Relaxed structures: amorphous SiO2/HfO2 with an oxide layer of 75% Nd and 25% Ge

Each slab has the added oxide between SiO2 below and HfO2 above. Learned potentials melted, quenched and relaxed it. DFT then relaxed only its middle, for up to 12 steps.

A slab (Ge2Hf24Nd6O109Si24), relaxed in r2SCAN:
165
Lattice="10.5 0 0 0 10.5 0 0 0 29" pbc="T T F"
O 4.413 2.258 5.049
O 3.94 5.146 5.099
O 2.058 3.404 5.238
O 4.41 7.723 5.353
O 5.436 10.142 5.44
O 2.868 0.084 5.51
O 1.858 6.798 5.508
Si 3.628 3.621 5.583
O 9.622 7.086 5.557
O 0.536 1.276 5.746
O 7.02 7.79 5.715
Si 4.308 0.776 5.798
Si 3.434 6.524 5.835
O 0.703 9.109 5.927
Si 5.616 8.594 6.004
O 10.113 3.799 6.078
Si 0.883 2.815 6.167
O 7.891 5.193 6.188
Si 0.564 7.515 6.185
Si 1.424 10.497 6.246
Si 8.194 6.815 6.309
O 8.135 2.381 6.9
Si 8.693 3.921 6.852
O 3.928 3.719 7.172
O 4.317 1.161 7.389
O 3.536 6.479 7.445
O 5.439 8.671 7.621
O 1.507 2.741 7.683
O 0.491 7.145 7.781
O 1.609 0.13 7.868
O 6.822 0.281 7.917
O 8.406 7.182 7.889
Si 4.563 2.6 8.126
Si 7.302 1.797 8.184
O 6.127 2.892 8.224
O 8.848 4.271 8.412
O 10.059 1.415 8.74
Si 1.221 1.483 8.67
Si 9.74 7.282 8.828
Si 6.03 9.64 8.771
Si 3.877 5.929 8.889
O 5.37 5.677 9.322
O 3.9 2.959 9.514
O 9.869 8.65 9.714
O 6.98 8.787 9.749
O 4.839 10.21 9.697
O 7.748 1.802 9.761
Si 9.163 4.618 9.949
O 9.94 6.044 9.871
O 2.798 6.162 9.994
Si 9.352 1.708 10.149
O 1.646 1.471 10.191
O 7.742 4.994 10.576
O 9.624 3.218 10.688
Si 6.212 5.395 10.776
O 9.334 0.444 11.155
Si 9.692 9.333 11.21
Si 6.887 8.358 11.328
Si 4.453 10.07 11.28
O 1.281 4.518 11.4
O 3.158 9.11 11.432
Nd 2.895 2.839 11.452
O 5.583 4.164 11.543
Si 2.127 5.801 11.517
O 6.253 6.875 11.457
O 4.329 1.035 11.898
O 8.399 8.563 11.858
O 5.804 9.388 12.007
O 0.543 9.342 12.066
Nd 6.433 2.151 12.282
O 3.401 5.168 12.347
O 1.716 7.145 12.284
Si 1.986 8.74 12.54
O 4.699 3.142 13.665
O 7.922 2.837 13.783
Ge 4.224 4.818 13.841
O 2.459 9.272 13.973
O 5.013 6.288 14.291
O 6.13 0.867 14.409
O 8.294 7.051 14.488
O 8.756 9.928 14.472
O 0.17 5.198 15.035
Hf 8.238 1.299 15.088
O 3.054 4.404 15.223
Nd 8.438 4.928 15.196
Si 8.474 8.488 15.228
Nd 4.74 9.524 15.222
O 3.615 1.007 15.414
O 10.022 1.906 15.429
Hf 5.168 2.261 15.556
Nd 1.333 0.654 15.712
O 5.741 4.29 15.925
Ge 1.618 5.415 15.854
O 6.974 8.766 15.923
O 2.656 6.8 16.047
Hf 4.541 6.061 16.295
O 9.727 8.358 16.295
O 7.108 2.188 16.523
O 4.894 7.761 17.179
O 1.751 2.081 17.544
O 1.447 4.842 17.543
O 7.889 4.922 17.511
O 5.131 10.326 17.476
O 4.609 2.464 17.631
O 1.196 10.088 17.666
Hf 6.357 3.643 18.001
O 4.494 5.063 18.039
Hf 6.581 8.961 17.958
O 8.386 9.916 17.98
Hf 10.335 8.714 18.163
Hf 2.954 3.484 18.291
O 9.665 6.945 18.756
O 1.671 7.555 18.872
O 6.657 7.311 19.1
Hf 1.316 0.899 19.249
O 10.016 1.851 19.201
O 6.662 1.961 19.169
Hf 4.707 0.795 19.261
Hf 0.877 5.808 19.323
Hf 8.069 5.866 19.343
Hf 8.383 0.863 19.398
Nd 4.035 7.098 19.425
O 3.034 2.115 19.729
O 6.549 4.566 19.8
O 2.694 4.894 19.821
O 10.075 9.869 19.847
O 3.109 10.026 19.758
O 6.294 9.963 19.798
O 9.784 4.71 19.885
O 1.16 0.677 21.457
O 4.661 0.674 21.454
O 8.162 0.674 21.455
O 1.16 5.927 21.464
O 4.66 5.925 21.459
O 8.165 5.924 21.462
O 1.163 3.401 21.657
O 4.661 3.401 21.655
O 8.164 3.399 21.654
O 1.163 8.649 21.654
O 4.663 8.649 21.651
O 8.166 8.648 21.654
Hf 2.912 4.515 21.947
Hf 6.414 4.513 21.945
Hf 9.913 4.515 21.948
Hf 2.913 9.764 21.939
Hf 6.415 9.762 21.939
Hf 9.914 9.764 21.941
Hf 1.162 1.927 23.043
Hf 4.662 1.925 23.04
Hf 8.163 1.925 23.041
Hf 1.163 7.18 23.047
Hf 4.663 7.178 23.043
Hf 8.165 7.177 23.045
O 2.915 0.633 23.41
O 6.413 0.633 23.408
O 9.91 0.632 23.413
O 2.918 5.884 23.419
O 6.41 5.885 23.414
O 9.911 5.882 23.423
O 2.911 3.073 23.47
O 6.413 3.073 23.468
O 9.913 3.072 23.471
O 2.912 8.326 23.467
O 6.415 8.326 23.466
O 9.915 8.324 23.47

A slab (Ge2Hf24Nd6O109Si24), relaxed in r2SCAN:
165
Lattice="10.5 0 0 0 10.5 0 0 0 30" pbc="T T F"
O 0.461 9.756 5.479
O 0.655 1.933 5.584
O 9.621 7.134 5.674
O 3.019 0.403 5.911
O 9.746 4.379 5.978
Si 1.363 0.512 6.088
Si 9.87 8.713 6.172
O 8.379 9.39 6.162
Si 10.28 2.947 6.569
Si 9.252 5.818 6.622
O 5.738 10.232 6.591
O 7.651 5.815 7.027
O 3.642 8.702 7.029
Si 4.124 10.233 6.969
O 8.962 2.128 7.107
O 4.944 6.432 7.105
Si 7.14 9.61 7.219
O 2.16 6.698 7.568
O 0.056 8.493 7.625
O 1.25 0.537 7.704
Si 3.674 7.267 7.74
Si 6.43 6.566 7.82
O 0.745 3.134 7.884
O 6.796 8.162 7.883
O 10.139 5.967 7.978
Si 0.728 7.141 8.22
O 7.773 0.113 8.333
O 4.055 0.388 8.462
Si 8.644 1.46 8.559
Si 0.999 1.764 8.741
O 6.143 5.999 9.341
O 3.961 7.389 9.335
O 10.059 1.322 9.355
O 7.792 2.449 9.567
O 2.231 1.807 9.759
O 0.938 7.22 9.797
Si 3.376 0.635 9.913
Si 5.13 6.841 10.313
O 2.725 9.787 10.538
O 4.453 1.182 10.974
O 5.704 8.117 11.113
Si 7.856 2.79 11.162
Si 0.996 6.652 11.289
O 4.637 5.765 11.382
O 8.297 4.315 11.484
O 2.061 5.464 11.581
O 0.593 0.093 11.66
O 8.897 1.743 11.83
O 10.062 6.177 11.793
O 6.394 2.653 11.852
Si 1.847 9.585 11.9
Si 4.87 2.223 12.12
O 3.823 3.455 12.132
O 1.457 7.979 12.126
O 7.567 6.82 12.22
Si 3.502 5.042 12.251
Si 8.641 5.642 12.343
Si 6.52 8.039 12.534
Si 10.161 1.058 12.567
O 7.32 9.471 12.675
O 0.556 2.28 13.166
O 2.599 9.808 13.278
O 4.803 1.51 13.617
O 9.58 10.49 13.654
O 3.549 5.53 13.783
O 5.614 7.815 13.824
O 8.769 5.312 13.942
Si 8.039 10.121 13.973
O 7.496 1.128 14.347
O 0.702 4.779 14.411
Si 1.007 3.173 14.462
Nd 2.346 7.39 14.543
O 2.521 2.865 14.839
Ge 5.955 1.563 14.985
Si 9.959 5.7 15.013
O 10.493 7.227 14.966
Nd 3.073 0.383 15.209
O 7.872 9.114 15.223
O 10.45 2.682 15.629
O 6.119 3.16 15.623
O 3.57 8.73 15.738
O 0.857 10.324 15.725
Nd 4.022 4.49 15.876
Nd 5.734 8.249 16.04
O 5.358 0.471 16.198
O 9.324 5.359 16.468
O 2.412 6.002 16.546
Nd 9.806 8.89 16.486
Nd 8.252 3.224 16.577
O 5.635 6.027 16.613
Ge 0.377 1.305 16.705
O 9.161 0.758 16.841
O 2.082 1.499 17.134
O 4.001 4.616 18.299
O 0.064 7.543 18.278
O 10.405 2.302 18.357
O 7.547 4.63 18.357
O 7.468 7.238 18.391
O 7.43 9.928 18.45
O 7.394 2.014 18.48
O 4.08 7.193 18.539
O 4.025 9.922 18.476
O 4.104 1.921 18.643
O 0.506 4.955 18.584
Hf 2.356 5.893 18.561
Hf 5.765 5.907 18.631
O 0.464 10.209 18.566
Hf 9.225 5.925 18.725
Hf 5.719 0.621 18.845
Hf 2.43 0.62 18.923
Hf 9.073 0.677 18.959
Hf 4.006 3.347 20.023
Hf 0.457 3.448 20.006
Hf 3.986 8.507 20.032
Hf 7.441 8.504 20.02
Hf 0.45 8.584 20.011
Hf 7.451 3.342 20.069
O 2.298 4.423 20.158
O 5.727 4.45 20.166
O 9.187 4.477 20.253
O 2.102 7.138 20.3
O 2.24 9.623 20.308
O 9.176 9.65 20.308
O 5.718 9.684 20.293
O 2.099 1.925 20.416
O 5.772 7.141 20.446
O 9.192 7.123 20.447
O 5.798 1.88 20.503
O 9.13 1.939 20.533
O 0.447 3.038 22.142
O 3.944 3.039 22.14
O 7.446 3.04 22.14
O 0.449 8.291 22.136
O 3.947 8.289 22.137
O 7.449 8.291 22.137
O 0.446 0.511 22.336
O 3.946 0.512 22.332
O 7.448 0.514 22.334
O 0.444 5.762 22.336
O 3.947 5.763 22.335
O 7.444 5.762 22.334
Hf 2.196 1.626 22.624
Hf 5.697 1.627 22.622
Hf 9.198 1.628 22.625
Hf 2.196 6.876 22.62
Hf 5.696 6.878 22.621
Hf 9.194 6.876 22.622
Hf 0.445 4.29 23.726
Hf 3.946 4.29 23.724
Hf 7.444 4.29 23.724
Hf 0.446 9.538 23.723
Hf 3.946 9.54 23.722
Hf 7.447 9.541 23.722
O 2.197 0.186 24.15
O 5.696 0.186 24.146
O 2.196 2.994 24.097
O 5.695 2.994 24.094
O 9.197 2.995 24.097
O 2.196 5.436 24.147
O 5.695 5.436 24.149
O 2.196 8.245 24.091
O 5.698 8.246 24.092
O 9.196 8.245 24.093
O 9.195 0.187 24.151
O 9.192 5.436 24.15

A slab (Ge2Hf24Nd6O109Si24), relaxed in r2SCAN:
165
Lattice="10.5 0 0 0 10.5 0 0 0 30" pbc="T T F"
O 3.448 8.718 5.448
O 0.634 7.739 5.603
O 6.03 9.548 5.578
O 8.596 8.468 5.937
O 4.009 0.845 6.045
O 7.993 0.663 6.21
Si 2.166 7.961 6.174
Si 4.506 9.771 6.16
O 9.42 3.087 6.328
O 9.349 5.873 6.42
O 2.666 6.396 6.4
Si 7.485 9.611 6.351
O 3.148 3.468 6.512
Si 9.773 7.464 6.493
O 10.472 0.589 6.594
Si 9.185 1.55 6.888
Si 3.411 1.947 7.107
Si 9.834 4.478 7.133
Si 2.521 4.906 7.108
O 0.948 4.583 7.282
O 1.863 9.152 7.289
Si 1.078 0.036 7.65
O 2.069 1.305 7.765
O 4.611 9.432 7.757
O 7.209 9.273 7.914
O 10.144 7.732 8.069
O 4.399 2.02 8.405
O 8.902 1.745 8.488
O 3.348 5.159 8.466
O 9.188 4.302 8.622
Si 5.838 8.989 8.712
O 0.243 10.16 8.99
O 5.655 7.423 9.1
Si 9.946 8.789 9.389
Si 9.097 2.97 9.503
Si 4.021 2.028 9.981
Si 3.052 4.878 10.026
O 6.016 9.956 10
O 7.627 3.252 10.08
O 8.564 9.295 10.205
O 3.211 0.663 10.329
O 3.051 3.287 10.31
O 1.566 5.399 10.449
O 10.365 2.644 10.464
O 0.187 7.969 10.544
Si 5.473 6.739 10.645
O 4.36 5.56 10.706
O 5.313 2.252 10.945
Si 7.328 10.038 10.985
Si 6.869 2.523 11.273
O 7.591 1.075 11.419
O 6.845 6.148 11.378
O 9.383 5.222 11.518
O 4.774 7.925 11.512
Si 0.538 5.34 11.73
Si 2.66 0.173 11.781
O 1.939 9.233 11.919
Si 0.393 2.454 12.017
Si 0.629 8.257 12.082
O 1.634 1.374 12.222
Si 7.87 5.152 12.258
O 7.079 3.671 12.428
O 6.705 9.392 12.369
O 0.972 3.965 12.521
O 0.886 6.687 12.588
Si 5.103 9.083 12.587
O 4.112 10.412 12.559
O 9.658 2.268 12.968
O 10.066 8.828 13.104
O 8.201 5.505 13.816
O 4.884 8.477 14.06
Nd 9.286 7.439 14.724
Nd 9.93 3.422 14.893
O 10.457 1.047 15.28
O 7.903 1.865 15.332
O 0.527 5.608 15.318
Nd 5.498 1.768 15.448
O 8.234 9.665 15.385
Ge 3.885 8.844 15.46
O 2.272 8.041 15.581
O 3.354 10.495 15.643
Si 8.919 0.636 15.704
O 7.508 7.23 16.194
Ge 1.398 6.606 16.441
O 4.971 8.096 16.604
Nd 1.177 9.985 16.748
O 5.936 0.227 16.751
O 5.119 3.574 16.752
Nd 7.013 5.127 16.753
O 0.053 7.742 16.887
Hf 6.889 9.014 16.941
O 9.004 4.014 16.963
O 9.328 0.324 17.262
O 2.562 6.074 17.595
O 2.837 9.482 18.541
O 3.1 2.034 18.645
O 8.093 8.905 18.59
O 5.565 5.457 18.665
O 8.163 5.782 18.702
Nd 4.173 7.38 18.71
O 0.325 2.203 18.823
Hf 4.458 3.64 18.76
O 5.601 9.259 18.843
O 5.61 2.014 18.904
O 8.288 2.202 18.925
O 0.18 5.686 18.871
Hf 9.43 3.933 18.97
O 0.196 9.302 18.953
Hf 9.511 7.423 19.09
Hf 4.281 0.397 19.187
Hf 9.475 0.575 19.224
O 2.804 4.181 19.961
Hf 1.704 2.256 20.271
Hf 6.927 2.179 20.414
Hf 1.516 5.689 20.366
Hf 6.848 5.683 20.35
O 2.627 7.408 20.362
Hf 6.883 9.069 20.401
Hf 1.656 9.24 20.354
O 8.046 4.011 20.542
O 8.007 0.307 20.575
O 2.83 0.454 20.627
O 8.083 7.396 20.609
O 5.486 3.862 20.718
O 0.318 0.529 20.826
O 0.33 3.907 20.797
O 5.535 7.371 20.776
O 0.185 7.46 20.79
O 5.493 0.382 20.854
O 1.408 2.183 22.473
O 6.658 2.172 22.474
O 1.41 5.671 22.468
O 6.659 5.675 22.471
O 1.41 9.174 22.472
O 6.66 9.168 22.474
O 4.133 2.172 22.667
O 9.381 2.177 22.664
O 4.135 5.672 22.664
O 9.384 5.674 22.661
O 4.134 9.171 22.664
O 9.386 9.177 22.667
Hf 5.249 0.421 22.958
Hf 10.498 0.428 22.957
Hf 0.001 3.926 22.954
Hf 5.249 3.923 22.957
Hf 0.001 7.423 22.952
Hf 5.253 7.421 22.957
Hf 2.664 2.174 24.056
Hf 7.915 2.174 24.057
Hf 2.665 5.671 24.053
Hf 7.918 5.672 24.055
Hf 2.666 9.171 24.055
Hf 7.916 9.172 24.056
O 1.372 0.429 24.426
O 6.621 0.423 24.427
O 1.373 3.929 24.43
O 6.624 3.926 24.427
O 1.374 7.423 24.424
O 6.624 7.424 24.431
O 3.812 0.42 24.48
O 9.062 0.425 24.482
O 3.814 3.922 24.481
O 9.065 3.924 24.48
O 3.814 7.421 24.481
O 9.066 7.422 24.477

A slab (Ge2Hf24Nd6O109Si24), relaxed in r2SCAN:
165
Lattice="10.5 0 0 0 10.5 0 0 0 29" pbc="T T F"
O 0.962 0.732 5.115
O 6.463 9.793 5.061
O 8.982 10.395 5.122
O 3.79 0.089 5.343
O 8.366 7.775 5.299
O 9.45 2.54 5.363
O 7.145 3.904 5.442
Si 7.912 9.303 5.64
Si 9.97 1.032 5.722
O 9.337 5.275 5.672
O 4.889 5.607 5.745
O 4.597 8.189 5.79
Si 5.062 9.721 5.899
Si 2.286 0.317 5.979
O 4.737 3.018 5.985
Si 8.681 3.822 6.01
Si 5.747 4.28 6.177
Si 9.066 6.73 6.354
Si 4.341 6.861 6.65
O 0.046 7.358 6.684
O 1.889 9.407 6.691
O 2.49 1.681 6.852
O 2.732 6.909 6.996
Si 3.699 2.698 7.175
Si 1.471 7.931 7.248
O 9.979 0.842 7.338
O 7.829 9.237 7.274
O 5.452 10.163 7.438
O 8.748 3.639 7.63
O 8.011 6.479 7.614
O 3.157 4.156 7.715
O 6.177 4.528 7.728
O 5.326 6.929 7.96
Si 6.609 5.971 8.334
Si 6.807 9.943 8.328
O 4.516 2.015 8.394
O 0.675 4.201 8.354
O 7.573 0.862 8.69
Si 9.22 0.912 8.744
O 1.097 8.089 8.838
Si 9.724 3.772 8.946
Si 2.15 4.018 8.981
O 9.819 10.087 9.386
O 2.221 2.459 9.502
O 9.595 2.248 9.564
O 6.899 9.021 9.645
Si 3.683 1.811 9.834
O 6.747 5.778 9.886
Si 0.231 8.9 9.934
O 9.251 4.66 10.185
O 2.705 4.929 10.204
O 3.524 0.341 10.482
O 9.441 8.041 10.616
Nd 7.002 3.671 10.692
O 4.375 2.945 10.841
Si 7.957 8.852 10.873
O 1.248 9.463 11.009
Si 3.373 4.128 11.507
O 8.276 10.293 11.518
Si 2.724 9.869 11.609
O 7.258 7.869 11.942
O 3.441 8.539 12.095
O 2.085 3.396 12.172
Nd 9.322 6.033 12.189
O 6.853 1.96 12.26
O 7.54 4.846 12.491
O 4.232 4.986 12.546
Si 7.719 0.723 12.761
O 2.332 0.335 12.869
O 1.127 5.685 13.068
Si 1.312 4.092 13.435
O 10.241 3.594 13.497
O 9.039 1.219 13.593
Ge 6.986 8.395 13.632
Nd 3.106 6.948 13.743
O 6.898 10.135 13.691
O 8.506 7.644 14.148
O 5.549 7.547 14.189
Nd 6.136 4.521 14.274
Si 2.591 0.019 14.43
Si 9.326 2.589 14.41
O 2.198 3.715 14.704
O 4.086 0.51 14.787
O 2.442 8.919 14.821
O 7.933 3.247 14.882
O 1.428 0.553 15.457
O 4.476 5.771 15.504
O 10.007 2.357 15.86
O 0.176 7.465 15.874
O 7.112 6.046 15.999
Ge 5.663 7.065 16.041
O 5.197 3.229 16.059
O 2.098 5.868 16.217
Hf 8.711 7.663 16.226
O 6.764 8.602 16.227
Hf 4.642 1.341 16.441
Hf 3.194 4.258 16.406
Hf 1.108 9.178 16.46
O 2.897 2.181 16.917
O 9.546 9.467 16.885
Nd 7.932 2.623 17.166
O 6.504 0.812 17.269
Hf 0.898 1.911 17.279
O 4.901 7.645 17.563
O 1.108 4.029 17.698
Hf 0.876 6.286 17.69
O 9.268 6.441 17.702
O 1.993 8.007 17.764
O 4.113 10.437 17.841
O 1.144 0.063 18.035
Hf 6.038 9.422 18.052
O 9.577 1.648 18.439
O 3.671 4.136 18.396
O 7.156 4.135 18.616
O 7.792 8.872 18.83
Hf 9.454 10.11 18.837
Hf 5.358 3.874 19.347
O 2.363 6.055 19.258
Hf 3.519 7.683 19.302
Hf 3.069 0.508 19.5
O 1.761 2.112 19.523
Hf 1.812 4.144 19.596
Nd 8.048 6.267 19.558
O 4.903 1.963 19.829
O 0.035 5.319 19.787
O 5.183 8.954 19.809
O 5.395 5.766 19.908
O 10.396 8.908 19.894
O 2.563 9.213 19.957
O 3.801 0.317 21.467
O 9.054 0.323 21.453
O 3.802 3.806 21.474
O 9.054 3.818 21.453
O 3.804 7.305 21.467
O 9.056 7.316 21.451
O 6.328 7.315 21.647
O 1.079 0.319 21.663
O 6.325 0.319 21.651
O 1.08 3.817 21.666
O 6.327 3.817 21.657
O 1.082 7.319 21.658
Hf 10.463 2.069 21.945
Hf 10.465 5.569 21.941
Hf 5.211 9.065 21.944
Hf 10.466 9.069 21.942
Hf 5.207 2.067 21.953
Hf 5.209 5.565 21.952
Hf 7.795 0.319 23.036
Hf 7.798 3.819 23.038
Hf 7.798 7.318 23.033
Hf 2.547 0.315 23.054
Hf 2.545 3.814 23.058
Hf 2.546 7.314 23.052
O 3.838 2.059 23.431
O 9.085 2.072 23.41
O 3.837 5.563 23.426
O 9.086 5.572 23.405
O 3.838 9.06 23.415
O 9.085 9.069 23.403
O 1.395 2.066 23.482
O 6.646 2.068 23.472
O 1.394 5.569 23.478
O 6.647 5.572 23.472
O 1.395 9.066 23.48
O 6.647 9.069 23.466

A slab (Ge2Hf24Nd6O109Si24), relaxed in r2SCAN:
165
Lattice="10.5 0 0 0 10.5 0 0 0 29" pbc="T T F"
O 3.967 4.629 5.012
O 3.258 1.998 5.247
O 1.226 3.705 5.303
O 4.621 7.228 5.345
Si 2.859 3.557 5.607
O 6.643 5.344 5.675
Si 5.016 5.669 5.759
O 6.356 9.007 6.009
O 9.648 1.973 6.075
O 9.304 4.615 6.055
O 8.404 7.239 6.113
O 3.869 9.921 6.064
O 8.76 9.915 6.236
Si 10.417 3.417 6.285
Si 4.815 8.59 6.279
Si 8.084 5.656 6.439
Si 3.644 0.997 6.494
Si 7.81 8.662 6.641
Si 8.967 0.831 7.024
O 5.014 1.647 7.082
O 2.965 3.715 7.218
O 4.716 5.544 7.336
O 2.458 1.23 7.636
O 7.546 1.38 7.582
O 0.539 3.223 7.804
O 4.599 8.04 7.808
O 2.336 6.853 7.992
O 8.011 5.58 8.068
Si 6.07 1.26 8.229
Si 2.073 2.758 8.17
Si 3.93 6.607 8.234
O 9.85 0.458 8.318
O 7.625 8.585 8.274
O 5.637 10.237 8.598
O 10.43 6.488 8.792
O 0.984 8.976 8.884
Si 1.218 7.391 9.074
Si 9.125 5.659 9.223
Si 6.63 9.227 9.422
Si 0.07 10.118 9.479
O 6.02 2.179 9.583
O 2.572 3.341 9.633
O 9.453 4.123 9.741
O 3.996 5.83 9.654
O 5.951 8.073 10.341
O 0.93 0.641 10.396
Si 3.466 4.486 10.398
O 9.637 9.261 10.501
O 7.353 10.266 10.458
O 1.481 7.129 10.638
O 8.41 6.04 10.667
Si 6.024 2.786 11.101
O 4.732 3.804 11.118
Si 8.728 4.495 11.17
O 7.441 3.562 11.45
Si 8.562 9.947 11.5
O 2.683 5.104 11.699
O 3.696 7.721 11.668
Si 5.336 7.747 11.821
Si 2.4 6.727 11.895
Si 0.53 0.835 11.967
O 9.353 0.786 12.062
O 0.99 2.367 12.275
O 9.855 4.526 12.328
O 5.7 1.948 12.425
O 5.719 6.384 12.581
O 8.102 9.018 12.695
O 5.468 8.92 12.918
O 1.175 10.303 12.996
Si 0.322 3.533 13.177
O 1.938 7.069 13.382
Nd 3.814 3.353 13.724
Nd 3.299 8.954 13.947
O 1.504 4.136 14.05
O 9.702 2.845 14.196
Ge 7.082 9.265 14.162
Nd 7.01 2.166 14.432
O 6.222 4.306 14.36
O 6.056 0.128 14.579
Hf 5.647 6.148 14.575
O 3.844 5.274 14.738
O 2.967 0.427 15.048
O 7.006 7.675 15.006
O 8.505 9.858 15.206
Nd 0.265 10.289 15.244
Nd 1.878 6.064 15.609
O 4.252 7.681 15.635
O 4.786 2.366 15.724
Si 9.973 3.055 15.818
O 1.154 8.324 15.857
O 0.598 1.93 16.187
Ge 4.15 0.799 16.27
O 8.414 2.864 16.253
O 0.13 4.354 16.516
Nd 8.086 8.445 17.112
O 5.164 10.075 17.051
O 10.069 9.864 17.522
O 3.124 1.582 17.641
O 2.865 4.213 17.66
O 2.605 6.913 17.73
O 9.88 7.059 17.684
O 6.149 7.239 17.737
Hf 4.321 8.235 17.741
O 6.234 4.393 17.771
O 2.666 9.51 17.777
O 6.23 1.831 17.9
Hf 1.231 2.973 17.984
Hf 0.988 8.416 18.032
Hf 4.611 3.195 18.148
Hf 7.848 3.021 18.212
O 9.766 2.213 18.332
O 7.864 9.923 18.934
O 0.861 4.609 19.197
Hf 6.274 5.898 19.249
Hf 6.147 0.411 19.346
Hf 9.674 0.435 19.267
O 8.211 4.649 19.266
Hf 2.742 5.656 19.311
Hf 9.752 5.943 19.349
Hf 2.796 0.316 19.367
O 4.562 9.686 19.484
O 4.508 4.583 19.594
O 4.415 7.068 19.639
O 0.937 9.845 19.611
O 1.368 1.891 19.677
O 4.489 1.843 19.784
O 1.028 7.125 19.782
O 7.993 7.088 19.788
O 7.881 1.782 19.853
O 2.761 0.693 21.431
O 6.257 0.695 21.429
O 9.756 0.692 21.426
O 2.76 5.943 21.429
O 6.254 5.943 21.431
O 9.759 5.942 21.427
O 2.761 3.22 21.622
O 6.255 3.221 21.623
O 9.76 3.218 21.622
O 2.761 8.469 21.622
O 6.256 8.471 21.621
O 9.758 8.47 21.621
Hf 1.011 2.104 21.909
Hf 4.508 2.103 21.913
Hf 8.007 2.104 21.911
Hf 1.009 7.355 21.908
Hf 4.509 7.353 21.912
Hf 8.008 7.355 21.91
Hf 2.76 4.689 23.013
Hf 6.257 4.689 23.015
Hf 9.76 4.689 23.01
Hf 2.761 9.939 23.013
Hf 6.259 9.94 23.013
Hf 9.759 9.942 23.011
O 1.005 0.735 23.383
O 4.512 0.733 23.389
O 8.011 0.734 23.386
O 1.012 3.542 23.436
O 4.507 3.539 23.444
O 8.008 3.54 23.437
O 1.006 5.983 23.38
O 4.508 5.982 23.387
O 8.01 5.981 23.381
O 1.011 8.794 23.434
O 4.51 8.79 23.44
O 8.008 8.792 23.437
